Relaxed surfaces of PtTl (P6/mmm)

Miller indices refer to the conventional cell with roughly a = 5.7 Å, c = 4.7 Å. A slab's termination, or an adsorbate's site, needn't be the most stable one. Unless it was free, the lattice is the bulk crystal's, which may come from another functional.

A (0001) slab with O added as an adsorbate (1 O, 18 Pt and 18 Tl atoms), relaxed in r2SCAN with the first 21 atoms held:
37
Lattice="0 9.8111 0 -8.4967 4.9055 0 0 0 23.8451" pbc="T T F"
Tl -2.832 1.635 5.974
Tl -5.664 6.541 5.974
Tl 0 6.541 5.974
Tl 0 0 8.035
Tl -2.832 4.906 8.035
Tl -5.664 9.811 8.035
Pt -4.279 2.47 8.375
Pt -1.386 2.47 8.375
Pt -5.664 4.87 8.375
Pt 0 4.87 8.375
Pt -7.111 7.376 8.375
Pt -4.218 7.376 8.375
Pt -1.446 7.376 8.375
Pt -2.832 9.776 8.375
Pt -7.05 12.281 8.375
Tl -2.832 1.635 10.626
Tl -5.664 6.541 10.626
Tl 0 6.541 10.626
Tl -5.664 3.27 10.719
Tl 0 3.27 10.719
Tl -2.832 8.176 10.719
Pt -1.417 2.426 12.946
Pt -5.687 4.919 12.946
Pt -7.068 7.351 12.922
Pt -4.272 7.371 12.946
Pt -1.393 7.371 12.946
Pt -8.474 9.825 12.946
Pt -2.832 9.826 12.922
Pt -4.248 12.237 12.946
Pt -7.093 12.257 12.922
Tl -2.832 4.906 13.032
Tl 0 0 13.382
Tl -5.664 9.811 13.382
O -2.832 4.906 15.363
Tl -4.867 3.731 15.61
Tl -0.798 3.731 15.61
Tl -2.832 7.255 15.61

A (0001) slab (18 Pt and 18 Tl atoms), relaxed in r2SCAN with the first 21 atoms held:
36
Lattice="0 9.8111 0 -8.4967 4.9055 0 0 0 23.8451" pbc="T T F"
Tl -2.832 1.635 5.974
Tl -5.664 6.541 5.974
Tl 0 6.541 5.974
Tl 0 0 8.035
Tl -2.832 4.906 8.035
Tl -5.664 9.811 8.035
Pt -4.279 2.47 8.375
Pt -1.386 2.47 8.375
Pt -5.664 4.87 8.375
Pt 0 4.87 8.375
Pt -7.111 7.376 8.375
Pt -4.218 7.376 8.375
Pt -1.446 7.376 8.375
Pt -2.832 9.776 8.375
Pt -7.05 12.281 8.375
Tl -2.832 1.635 10.626
Tl -5.664 6.541 10.626
Tl 0 6.541 10.626
Tl -5.664 3.27 10.719
Tl 0 3.27 10.719
Tl -2.832 8.176 10.719
Pt -4.218 2.435 12.97
Pt -1.447 2.435 12.97
Pt -5.664 4.941 12.97
Pt 0 4.941 12.97
Pt -7.051 7.341 12.972
Pt -4.279 7.34 12.97
Pt -1.386 7.34 12.97
Pt -2.832 9.845 12.972
Pt -7.11 12.247 12.972
Tl 0 0 13.292
Tl -2.832 4.906 13.304
Tl -5.664 9.811 13.292
Tl -5.654 3.276 15.372
Tl -0.01 3.276 15.372
Tl -2.832 8.164 15.372
